Relaxed surfaces of PtSi (Pnma)

Miller indices refer to the conventional cell with roughly a = 5.6 Å, b = 3.6 Å, c = 5.9 Å. A slab's termination, or an adsorbate's site, needn't be the most stable one. Unless it was free, the lattice is the bulk crystal's, which may come from another functional.

A (011) slab with O added as an adsorbate (1 O, 24 Pt and 24 Si atoms), relaxed in RPBE with the first 24 atoms held:
49
Lattice="5.6842 7.0412 0 -5.6842 7.0412 0 0 0 22.5405" pbc="T T F"
Si -1.009 4.304 5.959
Si -1.833 7.824 5.959
Si 3.851 7.824 5.959
Si -1.009 11.345 5.959
Pt 0 2.209 6.879
Pt -2.842 5.73 6.879
Pt 2.843 5.73 6.879
Pt 0 9.25 6.879
Pt -0.046 6.36 7.063
Pt -2.796 9.88 7.063
Pt 2.888 9.88 7.063
Pt -0.046 13.401 7.063
Si 1.035 4.287 7.839
Si -3.877 7.807 7.839
Si 1.807 7.807 7.839
Si 1.035 11.328 7.839
Si -1.013 2.621 8.981
Si -1.829 6.142 8.981
Si 3.855 6.142 8.981
Si -1.013 9.662 8.981
Pt -0.039 0.526 9.846
Pt -2.803 4.047 9.846
Pt 2.882 4.047 9.846
Pt -0.039 7.567 9.846
Pt 0.027 4.612 10.071
Pt -2.836 8.137 10.076
Pt 2.785 8.145 10.055
Pt 0.017 11.666 10.073
Si 1.135 2.579 10.946
Si -3.941 6.078 10.953
Si 1.76 6.063 10.982
Si 1.061 9.621 10.972
Si -1.84 4.416 12.151
Si -1.079 7.921 12.168
Si 4.638 7.924 12.152
Si -1.963 11.45 12.35
Pt 0.028 5.903 12.801
Pt -2.922 9.337 12.945
Pt 2.766 9.396 12.887
Pt -0.014 2.965 12.97
Pt 2.861 6.546 12.998
Pt 0.003 12.862 12.975
Pt -2.885 6.432 13.069
Pt -0.041 9.989 13.076
Si -4.697 7.853 13.911
Si 1.016 7.852 13.896
Si 1.798 11.409 13.997
Si 1.492 3.055 15.024
O 0.944 1.453 15.469

A (011) slab with O added as an adsorbate (1 O, 24 Pt and 24 Si atoms), relaxed in RPBE with the first 24 atoms held:
49
Lattice="5.6842 7.0412 0 -5.6842 7.0412 0 0 0 22.5405" pbc="T T F"
Si -1.009 4.304 5.959
Si -1.833 7.824 5.959
Si 3.851 7.824 5.959
Si -1.009 11.345 5.959
Pt 0 2.209 6.879
Pt -2.842 5.73 6.879
Pt 2.843 5.73 6.879
Pt 0 9.25 6.879
Pt -0.046 6.36 7.063
Pt -2.796 9.88 7.063
Pt 2.888 9.88 7.063
Pt -0.046 13.401 7.063
Si 1.035 4.287 7.839
Si -3.877 7.807 7.839
Si 1.807 7.807 7.839
Si 1.035 11.328 7.839
Si -1.013 2.621 8.981
Si -1.829 6.142 8.981
Si 3.855 6.142 8.981
Si -1.013 9.662 8.981
Pt -0.039 0.526 9.846
Pt -2.803 4.047 9.846
Pt 2.882 4.047 9.846
Pt -0.039 7.567 9.846
Pt 0.035 4.632 10.053
Pt -2.869 8.138 10.088
Pt 2.808 8.14 10.065
Pt 0.028 11.66 10.064
Si 1.082 2.572 10.949
Si -3.943 6.084 10.976
Si 1.751 6.095 10.972
Si 1.087 9.606 10.972
Si -1.838 4.37 12.178
Si -1.051 7.904 12.18
Si 4.665 7.893 12.201
Si -1.833 11.428 12.188
Pt 0.013 5.829 12.901
Pt 2.784 9.322 12.915
Pt 0.039 12.855 12.91
Pt 0.004 2.936 13.027
Pt -2.912 9.35 12.953
Pt -2.867 6.445 13.084
Pt 2.81 6.472 13.082
Pt -0.017 9.963 13.066
Si 1.807 4.376 13.944
Si 0.998 7.891 14.04
Si 1.813 11.395 13.964
Si -4.629 7.875 14.118
O 0.668 0.926 15.625

A (011) slab (24 Pt and 24 Si atoms), relaxed in RPBE with the first 24 atoms held:
48
Lattice="5.6842 7.0412 0 -5.6842 7.0412 0 0 0 22.5405" pbc="T T F"
Si -1.009 4.304 5.959
Si -1.833 7.824 5.959
Si 3.851 7.824 5.959
Si -1.009 11.345 5.959
Pt 0 2.209 6.879
Pt -2.842 5.73 6.879
Pt 2.843 5.73 6.879
Pt 0 9.25 6.879
Pt -0.046 6.36 7.063
Pt -2.796 9.88 7.063
Pt 2.888 9.88 7.063
Pt -0.046 13.401 7.063
Si 1.035 4.287 7.839
Si -3.877 7.807 7.839
Si 1.807 7.807 7.839
Si 1.035 11.328 7.839
Si -1.013 2.621 8.981
Si -1.829 6.142 8.981
Si 3.855 6.142 8.981
Si -1.013 9.662 8.981
Pt -0.039 0.526 9.846
Pt -2.803 4.047 9.846
Pt 2.882 4.047 9.846
Pt -0.039 7.567 9.846
Pt 2.79 8.14 10.046
Pt 0.022 4.614 10.084
Pt -2.849 8.138 10.064
Pt 0.03 11.67 10.066
Si 1.102 2.564 10.98
Si -3.939 6.094 10.967
Si 1.767 6.059 10.977
Si 1.068 9.619 10.959
Si -1.036 7.913 12.149
Si -1.817 4.43 12.163
Si 4.689 7.94 12.171
Si -1.928 11.445 12.329
Pt 0.059 5.9 12.823
Pt -2.898 9.306 12.849
Pt 2.786 9.396 12.856
Pt 0.026 12.874 12.949
Pt -0.028 2.983 13.018
Pt 2.89 6.539 12.981
Pt -2.874 6.449 13.068
Pt -0.01 10.006 13.06
Si 1.051 7.862 13.884
Si 1.814 11.416 14
Si -4.689 7.853 14.067
Si 1.582 3.007 14.896
